Relaxed structures from a DFT study of the reaction O-H* + WF6 → O-WF5* + HF (first ligand exchange) on hydroxylated α-Al2O3(0001), with 15.3 bridging OH per nm²

They can include metastable forms and reference structures, such as a clean host or a free molecule. Learned potentials proposed many of the starting structures, and made any amorphous part.

A slab (Al49F6H21O84W), relaxed in r2SCAN+rVV10 with the first 35 atoms held:
161
Lattice="12.5758 0 0 -6.2879 10.891 0 0 0 25" pbc="T T F"
Al 0.001 0 6
Al 8.085 1.556 6
Al 3.594 3.112 6
Al -0.897 4.668 6
Al 7.187 6.224 6
Al 2.696 7.78 6
Al -1.796 9.335 6
O 11.002 0.59 6.137
O 1.299 1.069 6.137
O 3.871 1.453 6.137
O 6.511 2.146 6.137
O 9.383 2.625 6.137
O -0.621 3.009 6.137
O 2.019 3.702 6.137
O 4.892 4.181 6.137
O 7.464 4.565 6.137
O -2.472 5.258 6.137
O 0.401 5.737 6.137
O 2.972 6.121 6.137
O 5.612 6.814 6.137
O -4.091 7.293 6.137
O -1.519 7.677 6.137
O 1.121 8.369 6.137
O 3.994 8.848 6.137
O 6.565 9.233 6.137
O -3.37 9.925 6.137
O -0.498 10.404 6.137
O 2.074 10.789 6.137
Al 5.391 1.038 7.002
Al 0.899 2.594 7.002
Al 8.984 4.149 7.002
Al 4.492 5.705 7.002
Al 0.001 7.261 7.002
Al -4.491 8.817 7.002
Al 3.594 10.373 7.002
Al 2.697 0.52 7.283
Al 10.779 2.075 7.283
Al 6.29 3.628 7.283
Al 1.795 5.183 7.279
Al -2.694 6.742 7.278
Al 5.392 8.3 7.279
Al 0.898 9.857 7.28
O 4.278 0.068 8.279
O 6.791 0.557 8.275
O 9.598 0.929 8.28
O -0.217 1.622 8.277
O 2.295 2.124 8.289
O 5.108 2.494 8.283
O 7.867 3.177 8.282
O 10.376 3.669 8.273
O 0.616 4.045 8.286
O 3.377 4.729 8.285
O 5.885 5.225 8.284
O 8.695 5.6 8.275
O -1.12 6.29 8.271
O 1.401 6.777 8.276
O 4.203 7.152 8.279
O 6.97 7.845 8.277
O -3.089 8.341 8.275
O -0.282 8.711 8.276
O 2.485 9.398 8.281
O 4.993 9.89 8.284
O -4.771 10.271 8.271
Al 0.009 0.009 9.15
Al -0.914 4.663 9.148
Al 7.191 6.224 9.146
Al 2.692 7.776 9.132
Al 8.086 1.55 9.159
Al 3.599 3.106 9.164
Al -1.791 9.341 9.156
Al 5.39 1.036 9.622
Al 0.893 2.599 9.626
Al 8.969 4.143 9.618
Al 4.49 5.693 9.6
Al -0.017 7.272 9.598
Al -4.469 8.821 9.601
Al 3.594 10.37 9.617
O 0.177 5.635 10.431
O 1.319 8.249 10.444
O 6.589 9.472 10.439
O 8.367 0.108 10.468
O 11.187 0.467 10.471
O 1.11 0.967 10.464
O 3.86 1.678 10.457
O 6.699 2.032 10.462
O 9.196 2.514 10.467
O -0.638 3.229 10.454
O 2.218 3.623 10.51
O 4.676 4.086 10.501
O 7.444 4.794 10.465
O -2.303 5.141 10.465
O 2.978 6.305 10.484
O 5.784 6.716 10.46
O 8.303 7.184 10.454
O -1.521 7.902 10.456
O 3.826 8.707 10.481
O -3.178 9.815 10.461
O -0.67 10.292 10.465
Al 1.697 5.199 11.329
Al 5.461 8.34 11.32
Al 2.696 0.507 11.41
Al 10.776 2.069 11.402
Al 6.277 3.629 11.407
Al -2.687 6.744 11.395
Al 0.918 9.843 11.403
Al 12.554 0.027 11.733
Al 8.059 1.584 11.737
Al -0.946 4.676 11.734
Al 7.197 6.242 11.716
Al 2.667 7.762 11.685
Al -1.802 9.355 11.728
Al 3.58 3.097 11.753
O 5.136 2.642 12.542
O 0.62 4.237 12.518
O 5.954 5.195 12.547
H 4.714 6.26 12.497
O 1.601 6.609 12.529
O 6.958 0.422 12.605
O 9.601 1.097 12.571
O -0.433 1.534 12.628
O 2.419 1.978 12.571
O 7.643 3.119 12.611
O 10.521 3.548 12.616
O 8.709 5.763 12.566
O -1.329 6.21 12.609
H -0.585 6.832 12.644
O 4.275 7.178 12.614
O 6.771 7.772 12.581
O -2.946 8.227 12.59
H 7.519 8.391 12.649
O -0.256 8.858 12.561
O 2.316 9.254 12.624
O 5.129 9.732 12.574
O -4.781 10.421 12.572
O -2.221 10.863 12.618
H 4.79 0.615 12.69
H 0.333 2.132 12.67
H 8.389 3.736 12.673
H 3.056 9.884 12.663
O 3.244 4.468 13.057
H 5.478 9.453 13.424
H 7.27 0.2 13.485
H 9.773 1.323 13.486
H 2.674 1.84 13.494
H 5.297 2.802 13.48
H -1.704 3.299 13.474
H 0.805 4.215 13.467
H 6.017 4.953 13.484
H 8.866 5.948 13.492
H 1.642 6.445 13.486
H -2.628 7.972 13.459
H -0.092 9.075 13.48
H -4.597 10.67 13.479
H 4.275 7.246 13.596
F 3.547 2.581 14.944
F 5.218 4.124 14.881
W 3.305 4.492 14.883
F 4.262 6.199 14.927
F 1.548 3.687 14.962
F 1.996 5.92 14.981
F 3.352 4.479 16.747

A slab (Al49F6H21O84W), relaxed in r2SCAN+rVV10 with the first 35 atoms held:
161
Lattice="12.5758 0 0 -6.2879 10.891 0 0 0 25" pbc="T T F"
Al 0.001 0 6
Al 8.085 1.556 6
Al 3.594 3.112 6
Al -0.897 4.668 6
Al 7.187 6.224 6
Al 2.696 7.78 6
Al -1.796 9.335 6
O 11.002 0.59 6.137
O 1.299 1.069 6.137
O 3.871 1.453 6.137
O 6.511 2.146 6.137
O 9.383 2.625 6.137
O -0.621 3.009 6.137
O 2.019 3.702 6.137
O 4.892 4.181 6.137
O 7.464 4.565 6.137
O -2.472 5.258 6.137
O 0.401 5.737 6.137
O 2.972 6.121 6.137
O 5.612 6.814 6.137
O -4.091 7.293 6.137
O -1.519 7.677 6.137
O 1.121 8.369 6.137
O 3.994 8.848 6.137
O 6.565 9.233 6.137
O -3.37 9.925 6.137
O -0.498 10.404 6.137
O 2.074 10.789 6.137
Al 5.391 1.038 7.002
Al 0.899 2.594 7.002
Al 8.984 4.149 7.002
Al 4.492 5.705 7.002
Al 0.001 7.261 7.002
Al -4.491 8.817 7.002
Al 3.594 10.373 7.002
Al 2.695 0.519 7.281
Al 10.78 2.075 7.281
Al 6.289 3.631 7.281
Al 1.797 5.187 7.281
Al -2.694 6.743 7.28
Al 5.39 8.298 7.281
Al 0.899 9.854 7.281
O 4.275 0.065 8.28
O 6.789 0.559 8.278
O 9.598 0.933 8.279
O -0.216 1.621 8.281
O 2.297 2.115 8.278
O 5.107 2.489 8.279
O 7.869 3.177 8.28
O 10.382 3.671 8.277
O 0.615 4.045 8.279
O 3.377 4.733 8.281
O 5.89 5.227 8.278
O 8.699 5.601 8.279
O -1.115 6.289 8.28
O 1.399 6.783 8.278
O 4.208 7.156 8.279
O 6.97 7.845 8.281
O -3.092 8.339 8.278
O -0.283 8.712 8.279
O 2.479 9.4 8.28
O 4.992 9.894 8.278
O -4.775 10.268 8.279
Al -0.897 4.667 9.15
Al 0.001 -0.001 9.152
Al 8.086 1.554 9.15
Al 3.594 3.11 9.15
Al 7.188 6.222 9.151
Al 2.696 7.778 9.151
Al -1.796 9.334 9.151
Al 5.388 1.038 9.611
Al 0.895 2.595 9.611
Al 8.981 4.15 9.611
Al 4.488 5.706 9.611
Al -0.003 7.262 9.611
Al -4.494 8.817 9.611
Al 3.591 10.373 9.611
O 8.36 0.12 10.464
O 11.186 0.478 10.468
O 1.112 0.966 10.467
O 3.867 1.677 10.461
O 6.696 2.034 10.465
O 9.197 2.52 10.466
O -0.624 3.232 10.462
O 2.203 3.589 10.47
O 4.705 4.077 10.467
O 7.462 4.788 10.463
O -2.289 5.146 10.467
O 0.213 5.632 10.464
O 2.969 6.343 10.463
O 5.797 6.701 10.468
O 8.298 7.188 10.466
O -1.521 7.901 10.463
O 1.305 8.257 10.468
O 3.807 8.743 10.466
O 6.564 9.457 10.464
O -3.187 9.813 10.468
O -0.684 10.3 10.466
Al 2.696 0.519 11.385
Al 10.781 2.074 11.387
Al 6.291 3.629 11.384
Al 1.795 5.184 11.386
Al -2.694 6.741 11.386
Al 5.391 8.298 11.386
Al 0.9 9.852 11.387
Al 12.554 0.021 11.724
Al 8.063 1.575 11.722
Al 3.573 3.132 11.722
Al -0.921 4.688 11.72
Al 7.164 6.244 11.723
Al 2.673 7.799 11.723
Al -1.819 9.355 11.721
O 6.939 0.443 12.612
H 4.825 0.599 12.643
O 9.604 1.099 12.568
O -0.423 1.543 12.629
O 2.454 2 12.617
O 5.119 2.65 12.554
O 7.663 3.097 12.629
O -2.046 3.555 12.609
H 8.418 3.71 12.65
O 0.619 4.212 12.566
O 3.175 4.656 12.631
O 6.041 5.109 12.613
H 3.927 5.275 12.633
O 8.705 5.767 12.568
O -1.321 6.209 12.627
O 1.543 6.668 12.605
H -0.568 6.824 12.648
O 4.216 7.32 12.561
O 6.763 7.765 12.629
O -2.943 8.222 12.61
O -0.278 8.879 12.568
O 2.272 9.32 12.63
O 5.14 9.779 12.608
O -4.768 10.438 12.571
O -2.218 10.878 12.627
H 0.328 2.16 12.653
H 7.515 8.381 12.653
H 3.027 9.932 12.651
H 7.342 0.154 13.434
H 2.87 1.704 13.431
H -1.648 3.272 13.436
H 6.45 4.814 13.43
H 1.916 6.386 13.443
H -2.545 7.937 13.436
H 5.53 9.493 13.437
H 9.771 1.361 13.473
H 5.296 2.864 13.469
H 0.769 4.485 13.471
H 8.872 6.029 13.473
H 4.398 7.543 13.472
H -0.114 9.143 13.473
H -4.601 10.711 13.473
F 3.778 3.177 15.243
F 4.202 5.78 15.223
F 1.755 4.88 15.339
W 3.301 4.602 16.305
F 4.829 4.349 17.295
F 2.39 3.445 17.405
F 2.836 5.989 17.419

A slab (Al49F6H21O84W), relaxed in r2SCAN+rVV10 with the first 35 atoms held:
161
Lattice="12.5758 0 0 -6.2879 10.891 0 0 0 25" pbc="T T F"
Al 0.001 0 6
Al 8.085 1.556 6
Al 3.594 3.112 6
Al -0.897 4.668 6
Al 7.187 6.224 6
Al 2.696 7.78 6
Al -1.796 9.335 6
O 11.002 0.59 6.137
O 1.299 1.069 6.137
O 3.871 1.453 6.137
O 6.511 2.146 6.137
O 9.383 2.625 6.137
O -0.621 3.009 6.137
O 2.019 3.702 6.137
O 4.892 4.181 6.137
O 7.464 4.565 6.137
O -2.472 5.258 6.137
O 0.401 5.737 6.137
O 2.972 6.121 6.137
O 5.612 6.814 6.137
O -4.091 7.293 6.137
O -1.519 7.677 6.137
O 1.121 8.369 6.137
O 3.994 8.848 6.137
O 6.565 9.233 6.137
O -3.37 9.925 6.137
O -0.498 10.404 6.137
O 2.074 10.789 6.137
Al 5.391 1.038 7.002
Al 0.899 2.594 7.002
Al 8.984 4.149 7.002
Al 4.492 5.705 7.002
Al 0.001 7.261 7.002
Al -4.491 8.817 7.002
Al 3.594 10.373 7.002
Al 2.695 0.519 7.281
Al 10.78 2.075 7.281
Al 6.289 3.631 7.281
Al 1.797 5.187 7.28
Al -2.694 6.743 7.281
Al 5.39 8.299 7.281
Al 0.899 9.854 7.281
O 4.275 0.066 8.28
O 6.789 0.559 8.278
O 9.597 0.933 8.279
O -0.216 1.621 8.281
O 2.297 2.115 8.278
O 5.106 2.489 8.279
O 7.868 3.177 8.281
O 10.382 3.671 8.278
O 0.615 4.045 8.279
O 3.377 4.732 8.28
O 5.891 5.226 8.278
O 8.7 5.6 8.279
O -1.115 6.289 8.28
O 1.399 6.783 8.277
O 4.208 7.156 8.278
O 6.97 7.845 8.28
O -3.093 8.339 8.277
O -0.283 8.712 8.279
O 2.478 9.4 8.281
O 4.992 9.894 8.278
O -4.775 10.268 8.279
Al -1.796 9.334 9.15
Al 8.086 1.554 9.152
Al 3.595 3.11 9.151
Al -0.897 4.667 9.151
Al 7.188 6.222 9.151
Al 2.697 7.777 9.15
Al -6.287 10.889 9.152
Al 5.387 1.038 9.611
Al 0.895 2.593 9.611
Al 8.98 4.149 9.612
Al 4.49 5.705 9.61
Al -0.003 7.263 9.61
Al -4.494 8.817 9.611
Al 3.591 10.373 9.612
O 8.36 0.119 10.465
O 11.185 0.478 10.469
O 1.112 0.964 10.466
O 3.868 1.677 10.463
O 6.694 2.033 10.468
O 9.196 2.52 10.467
O -0.622 3.233 10.464
O 2.202 3.59 10.468
O 4.705 4.076 10.466
O 7.462 4.788 10.464
O -2.288 5.145 10.469
O 0.213 5.634 10.465
O 2.971 6.343 10.459
O 5.797 6.701 10.467
O 8.298 7.188 10.466
O -1.523 7.899 10.461
O 1.305 8.255 10.47
O 3.806 8.744 10.466
O 6.563 9.456 10.464
O -3.188 9.813 10.467
O -0.685 10.299 10.464
Al 2.696 0.517 11.387
Al 10.781 2.074 11.388
Al 6.289 3.629 11.387
Al 1.796 5.185 11.378
Al -2.694 6.741 11.386
Al 5.391 8.297 11.387
Al 0.898 9.851 11.387
Al 12.553 0.02 11.724
Al 8.062 1.575 11.724
Al 3.57 3.131 11.722
Al -0.919 4.688 11.723
Al 7.164 6.244 11.722
Al 2.675 7.799 11.721
Al -1.819 9.355 11.72
O 6.935 0.441 12.609
H 4.822 0.599 12.649
O 9.603 1.099 12.569
O -0.423 1.542 12.629
O 2.446 1.999 12.609
O 5.112 2.655 12.567
O 7.661 3.096 12.629
O -2.044 3.555 12.611
O 0.622 4.218 12.571
O 3.175 4.656 12.628
O 6.039 5.111 12.609
H 3.935 5.263 12.639
O 8.706 5.766 12.568
O -1.32 6.21 12.631
O 1.565 6.66 12.62
O 4.218 7.322 12.561
O 6.765 7.765 12.628
O -2.944 8.223 12.609
H 7.518 8.379 12.649
O -0.278 8.875 12.559
O 2.271 9.318 12.634
O 5.14 9.778 12.611
O -4.769 10.434 12.568
O -2.219 10.876 12.627
H 0.33 2.158 12.653
H 8.414 3.711 12.65
H -0.571 6.829 12.653
H 3.024 9.932 12.656
H 7.322 0.154 13.44
H 2.839 1.716 13.438
H -1.645 3.269 13.436
H 6.434 4.826 13.437
H 2.037 6.312 13.381
H -2.548 7.94 13.436
H 5.533 9.488 13.437
H 9.771 1.36 13.474
H 5.28 2.911 13.473
H 0.768 4.508 13.471
H 8.872 6.026 13.473
H 4.375 7.568 13.472
H -0.112 9.125 13.466
H -4.6 10.691 13.474
F 2.868 7.424 15.324
F 0.765 5.909 15.432
F 0.482 8.518 15.408
W 1.409 7.309 16.438
F 2.07 8.698 17.442
F 2.321 6.121 17.504
F -0.043 7.17 17.557

A slab (Al49F6H21O84W), relaxed in r2SCAN+rVV10 with the first 35 atoms held:
161
Lattice="12.5758 0 0 -6.2879 10.891 0 0 0 25" pbc="T T F"
Al 0.001 0 6
Al 8.085 1.556 6
Al 3.594 3.112 6
Al -0.897 4.668 6
Al 7.187 6.224 6
Al 2.696 7.78 6
Al -1.796 9.335 6
O 11.002 0.59 6.137
O 1.299 1.069 6.137
O 3.871 1.453 6.137
O 6.511 2.146 6.137
O 9.383 2.625 6.137
O -0.621 3.009 6.137
O 2.019 3.702 6.137
O 4.892 4.181 6.137
O 7.464 4.565 6.137
O -2.472 5.258 6.137
O 0.401 5.737 6.137
O 2.972 6.121 6.137
O 5.612 6.814 6.137
O -4.091 7.293 6.137
O -1.519 7.677 6.137
O 1.121 8.369 6.137
O 3.994 8.848 6.137
O 6.565 9.233 6.137
O -3.37 9.925 6.137
O -0.498 10.404 6.137
O 2.074 10.788 6.137
Al 5.39 1.038 7.002
Al 0.899 2.594 7.002
Al 8.984 4.149 7.002
Al 4.492 5.705 7.002
Al 0.001 7.261 7.002
Al -4.49 8.817 7.002
Al 3.594 10.373 7.002
Al 2.694 0.517 7.284
Al 10.78 2.072 7.282
Al 6.292 3.63 7.281
Al 1.797 5.188 7.279
Al -2.696 6.743 7.278
Al 5.39 8.299 7.283
Al 0.9 9.855 7.279
O 4.276 0.069 8.28
O 6.79 0.556 8.274
O 9.601 0.93 8.276
O -0.212 1.623 8.281
O 2.297 2.126 8.292
O 5.111 2.493 8.285
O 7.87 3.174 8.28
O 10.38 3.668 8.272
O 0.622 4.047 8.29
O 3.381 4.727 8.286
O 5.888 5.22 8.285
O 8.696 5.598 8.277
O -1.123 6.291 8.268
O 1.399 6.782 8.275
O 4.206 7.151 8.279
O 6.97 7.845 8.278
O -3.094 8.34 8.275
O -0.288 8.714 8.277
O 2.479 9.399 8.277
O 4.994 9.893 8.279
O -4.774 10.271 8.278
Al 3.605 3.11 9.148
Al -0.914 4.668 9.141
Al 0.003 0 9.158
Al 8.092 1.547 9.152
Al 7.189 6.224 9.151
Al 2.694 7.783 9.152
Al -1.805 9.338 9.154
Al 5.398 1.026 9.612
Al 0.898 2.594 9.621
Al 8.975 4.141 9.614
Al 4.499 5.707 9.614
Al -0.019 7.288 9.593
Al -4.495 8.817 9.615
Al 3.599 10.366 9.617
O 0.167 5.647 10.42
O 8.367 0.109 10.462
O 11.193 0.477 10.465
O 1.122 0.971 10.471
O 3.865 1.672 10.451
O 6.71 2.023 10.451
O 9.206 2.511 10.463
O -0.623 3.237 10.456
O 2.239 3.628 10.519
O 4.696 4.085 10.519
O 7.456 4.782 10.466
O -2.3 5.137 10.467
O 2.968 6.31 10.459
O 5.804 6.701 10.459
O 8.3 7.181 10.459
O -1.53 7.899 10.458
O 1.312 8.241 10.461
O 3.811 8.726 10.46
O 6.569 9.46 10.465
O -3.186 9.813 10.465
O -0.677 10.289 10.465
Al 1.696 5.234 11.263
Al 2.697 0.504 11.409
Al 10.788 2.068 11.395
Al 6.322 3.603 11.385
Al -2.701 6.735 11.393
Al 5.401 8.303 11.406
Al 0.912 9.835 11.394
Al 12.559 0.02 11.736
Al 8.077 1.559 11.726
Al 3.621 3.063 11.719
Al -0.932 4.678 11.725
Al 7.161 6.246 11.718
Al 2.707 7.78 11.738
Al -1.812 9.346 11.725
O 5.17 2.599 12.521
O 0.665 4.241 12.495
O 1.626 6.584 12.547
O 4.25 7.336 12.533
O 6.947 0.427 12.602
O 9.616 1.097 12.567
O -0.413 1.549 12.621
O 2.457 2.018 12.598
H 0.346 2.155 12.645
O 7.674 3.093 12.61
O -2.034 3.552 12.616
O 6.002 5.109 12.599
O 8.69 5.757 12.566
O -1.325 6.203 12.612
H -0.596 6.845 12.641
O 6.774 7.762 12.619
O -2.95 8.218 12.597
O -0.27 8.851 12.565
O 2.269 9.294 12.624
O 5.135 9.789 12.598
O -4.763 10.445 12.577
O -2.216 10.864 12.617
H 4.82 0.591 12.663
H 8.426 3.706 12.657
H 7.532 8.368 12.66
H 3.03 9.897 12.674
H 4.462 5.035 12.813
O 3.567 4.57 13.086
H 0.831 4.337 13.438
H 7.3 0.167 13.456
H 9.785 1.315 13.483
H 2.734 1.821 13.501
H 5.373 2.695 13.456
H -1.675 3.282 13.465
H 6.297 4.852 13.483
H 8.845 5.981 13.483
H 1.73 6.428 13.493
H 4.428 7.303 13.475
H -2.613 7.961 13.458
H -0.103 9.095 13.476
H 5.433 9.498 13.462
H -4.59 10.669 13.492
F 1.729 3.835 14.892
F 5.36 4.001 15.014
W 3.504 4.513 15.044
F 4.55 6.103 15
F 3.6 2.602 15.053
F 2.292 6.002 15.127
F 3.523 4.488 16.882

A slab (Al49F5H20O84W), relaxed in r2SCAN+rVV10 with the first 35 atoms held:
159
Lattice="12.5758 0 0 -6.2879 10.891 0 0 0 25" pbc="T T F"
Al 0.001 0 6
Al 8.085 1.556 6
Al 3.594 3.112 6
Al -0.897 4.668 6
Al 7.187 6.224 6
Al 2.696 7.78 6
Al -1.796 9.335 6
O 11.002 0.59 6.137
O 1.299 1.069 6.137
O 3.871 1.453 6.137
O 6.511 2.146 6.137
O 9.383 2.625 6.137
O -0.621 3.009 6.137
O 2.019 3.702 6.137
O 4.892 4.181 6.137
O 7.464 4.565 6.137
O -2.472 5.258 6.137
O 0.401 5.737 6.137
O 2.972 6.121 6.137
O 5.612 6.814 6.137
O -4.091 7.293 6.137
O -1.519 7.677 6.137
O 1.121 8.369 6.137
O 3.994 8.848 6.137
O 6.565 9.233 6.137
O -3.37 9.925 6.137
O -0.498 10.404 6.137
O 2.074 10.789 6.137
Al 5.391 1.038 7.002
Al 0.899 2.594 7.002
Al 8.984 4.149 7.002
Al 4.492 5.705 7.002
Al 0.001 7.261 7.002
Al -4.491 8.817 7.002
Al 3.594 10.373 7.002
Al 2.696 0.517 7.278
Al 10.778 2.075 7.279
Al 6.291 3.631 7.281
Al 1.797 5.187 7.279
Al -2.695 6.743 7.282
Al 5.391 8.299 7.283
Al 0.899 9.857 7.282
O 4.278 0.067 8.279
O 6.791 0.562 8.277
O 9.599 0.934 8.277
O -0.216 1.619 8.28
O 2.299 2.108 8.266
O 5.11 2.489 8.275
O 7.871 3.179 8.28
O 10.384 3.67 8.274
O 0.615 4.046 8.277
O 3.373 4.737 8.291
O 5.889 5.227 8.275
O 8.7 5.602 8.277
O -1.11 6.291 8.281
O 1.402 6.788 8.285
O 4.199 7.15 8.291
O 6.969 7.845 8.276
O -3.091 8.34 8.275
O -0.278 8.714 8.285
O 2.472 9.402 8.287
O 4.989 9.893 8.277
O -4.776 10.267 8.276
Al 3.601 3.096 9.141
Al -0.902 4.665 9.149
Al 8.09 1.559 9.155
Al 7.187 6.224 9.151
Al 2.692 7.79 9.16
Al -1.797 9.339 9.154
Al 6.288 10.882 9.155
Al 5.398 1.038 9.615
Al 0.885 2.569 9.593
Al 8.983 4.154 9.614
Al 4.493 5.708 9.615
Al -0.006 7.274 9.612
Al -4.492 8.822 9.611
Al 3.593 10.382 9.616
O 2.214 3.545 10.425
O 8.361 0.133 10.458
O 11.19 0.486 10.467
O 1.115 0.958 10.46
O 3.879 1.675 10.464
O 6.701 2.041 10.468
O 9.208 2.53 10.469
O -0.607 3.247 10.463
O 4.707 4.075 10.46
O 7.462 4.793 10.459
O -2.278 5.151 10.457
O 0.237 5.651 10.464
O 2.928 6.35 10.509
O 5.796 6.704 10.458
O 8.296 7.191 10.457
O -1.523 7.909 10.459
O 1.297 8.239 10.521
O 3.809 8.736 10.452
O 6.563 9.457 10.458
O -3.183 9.819 10.462
O -0.677 10.303 10.469
Al 1.815 5.087 11.262
Al 2.7 0.522 11.39
Al 10.796 2.092 11.399
Al 6.298 3.637 11.393
Al -2.707 6.751 11.378
Al 5.403 8.301 11.394
Al 0.902 9.874 11.401
Al 12.557 0.021 11.728
Al 8.074 1.589 11.73
Al 3.595 3.132 11.723
Al -0.909 4.721 11.731
Al 7.162 6.247 11.725
Al 2.702 7.835 11.746
Al -1.817 9.363 11.726
O 0.667 4.369 12.533
O 3.141 4.695 12.546
O 4.234 7.327 12.529
O 6.942 0.46 12.615
O 9.62 1.125 12.569
O -0.405 1.553 12.621
O 2.433 2.031 12.592
H 0.375 2.13 12.643
O 5.119 2.667 12.571
O 7.664 3.11 12.625
O -2.009 3.579 12.615
O 6.025 5.122 12.592
H 3.885 5.318 12.593
O 8.703 5.767 12.555
O -1.349 6.241 12.586
O 6.769 7.77 12.617
O -2.955 8.238 12.599
H 7.526 8.379 12.65
O -0.276 8.891 12.587
O 2.306 9.379 12.575
O 5.134 9.787 12.591
H 3.053 10 12.615
O -4.761 10.448 12.56
O -2.221 10.888 12.622
H 4.82 0.611 12.655
H 8.405 3.738 12.657
H -0.672 6.927 12.669
O 1.67 6.941 13.164
H 0.965 4.403 13.445
H 7.302 0.175 13.46
H 9.782 1.341 13.487
H 2.757 1.773 13.458
H 5.319 2.854 13.487
H -1.651 3.318 13.466
H 6.351 4.873 13.459
H 8.895 5.984 13.468
H 4.372 7.4 13.476
H -2.61 7.97 13.454
H -0.145 9.176 13.495
H 5.428 9.508 13.46
H -4.58 10.629 13.481
W 1.525 6.957 14.94
F -0.329 6.866 15.037
F 1.541 5.085 15.063
F 3.39 7.126 15.112
F 1.297 8.805 15.084
F 1.592 6.929 16.828

A slab (Al49F5H20O84W), relaxed in r2SCAN+rVV10 with the first 35 atoms held:
159
Lattice="12.5758 0 0 -6.2879 10.891 0 0 0 25" pbc="T T F"
Al 0.001 0 6
Al 8.085 1.556 6
Al 3.594 3.112 6
Al -0.897 4.668 6
Al 7.187 6.224 6
Al 2.696 7.78 6
Al -1.796 9.335 6
O 11.002 0.59 6.137
O 1.299 1.069 6.137
O 3.871 1.453 6.137
O 6.511 2.146 6.137
O 9.383 2.625 6.137
O -0.621 3.009 6.137
O 2.019 3.702 6.137
O 4.892 4.181 6.137
O 7.464 4.565 6.137
O -2.472 5.258 6.137
O 0.401 5.737 6.137
O 2.972 6.121 6.137
O 5.612 6.814 6.137
O -4.091 7.293 6.137
O -1.519 7.677 6.137
O 1.121 8.369 6.137
O 3.994 8.848 6.137
O 6.565 9.233 6.137
O -3.37 9.925 6.137
O -0.498 10.404 6.137
O 2.074 10.789 6.137
Al 5.391 1.038 7.002
Al 0.899 2.594 7.002
Al 8.984 4.149 7.002
Al 4.492 5.705 7.002
Al 0.001 7.261 7.002
Al -4.491 8.817 7.002
Al 3.594 10.373 7.002
Al 2.696 0.517 7.277
Al 10.778 2.075 7.279
Al 6.291 3.631 7.281
Al 1.797 5.188 7.279
Al -2.695 6.743 7.281
Al 5.391 8.299 7.283
Al 0.899 9.857 7.282
O 4.278 0.066 8.278
O 6.791 0.562 8.277
O 9.599 0.935 8.277
O -0.216 1.619 8.279
O 2.299 2.108 8.265
O 5.109 2.488 8.274
O 7.871 3.179 8.28
O 10.383 3.671 8.276
O 0.615 4.046 8.277
O 3.373 4.738 8.291
O 5.889 5.228 8.275
O 8.701 5.602 8.278
O -1.11 6.29 8.28
O 1.404 6.787 8.285
O 4.199 7.151 8.293
O 6.969 7.845 8.277
O -3.091 8.34 8.274
O -0.277 8.713 8.285
O 2.473 9.403 8.287
O 4.989 9.893 8.277
O -4.776 10.267 8.275
Al 3.601 3.096 9.139
Al -0.901 4.665 9.148
Al 8.089 1.56 9.156
Al 7.187 6.223 9.151
Al 2.691 7.79 9.16
Al -1.798 9.338 9.152
Al 6.288 10.883 9.154
Al 5.398 1.038 9.614
Al 0.883 2.57 9.593
Al 8.982 4.155 9.616
Al 4.492 5.707 9.618
Al -0.004 7.274 9.612
Al -4.491 8.821 9.61
Al 3.593 10.384 9.617
O 2.211 3.545 10.422
O 8.36 0.133 10.458
O 11.19 0.488 10.466
O 1.115 0.958 10.459
O 3.879 1.673 10.462
O 6.699 2.042 10.468
O 9.206 2.53 10.47
O -0.61 3.247 10.46
O 4.707 4.073 10.458
O 7.462 4.793 10.462
O -2.277 5.156 10.463
O 0.237 5.654 10.467
O 2.934 6.35 10.518
O 5.797 6.705 10.458
O 8.297 7.19 10.459
O -1.526 7.904 10.456
O 1.304 8.238 10.515
O 3.81 8.739 10.457
O 6.564 9.459 10.457
O -3.183 9.817 10.46
O -0.678 10.299 10.464
Al 1.814 5.084 11.27
Al 2.7 0.518 11.39
Al 10.793 2.093 11.399
Al 6.296 3.636 11.398
Al -2.705 6.752 11.386
Al 5.409 8.306 11.389
Al 0.9 9.872 11.398
Al 12.557 0.026 11.727
Al 8.07 1.588 11.731
Al 3.592 3.124 11.718
Al -0.912 4.723 11.729
Al 7.165 6.247 11.725
Al 2.709 7.836 11.747
Al -1.815 9.361 11.722
O 0.658 4.343 12.525
O 3.134 4.677 12.543
O 4.247 7.335 12.54
O 6.929 0.461 12.602
O 9.616 1.123 12.569
O -0.408 1.556 12.62
O 2.432 2.021 12.587
H 0.366 2.142 12.645
O 5.114 2.671 12.578
O 7.663 3.109 12.626
O -2.015 3.581 12.613
O 6.024 5.125 12.592
H 3.878 5.296 12.621
O 8.707 5.77 12.56
O -1.331 6.244 12.614
H -0.65 6.934 12.648
O 6.772 7.772 12.618
O -2.954 8.239 12.598
O -0.271 8.874 12.555
O 2.285 9.372 12.584
O 5.132 9.792 12.588
H 3.032 9.991 12.644
O -4.763 10.444 12.559
O -2.22 10.882 12.621
H 4.823 0.603 12.657
H 8.405 3.735 12.659
H 7.527 8.383 12.651
O 1.737 6.898 13.171
H 7.259 0.184 13.46
H 9.78 1.335 13.488
H 2.754 1.771 13.456
H 5.285 2.893 13.493
H -1.659 3.323 13.466
H 0.855 4.478 13.455
H 6.334 4.885 13.467
H 8.887 5.99 13.473
H 4.444 7.458 13.469
H -2.612 7.979 13.458
H -0.137 9.027 13.493
H 5.422 9.53 13.464
H -4.581 10.633 13.479
W 1.785 6.886 14.954
F 0.776 5.307 15.07
F 3.349 5.887 15.074
F 0.251 7.963 15.1
F 2.872 8.389 15.089
F 1.743 6.868 16.845
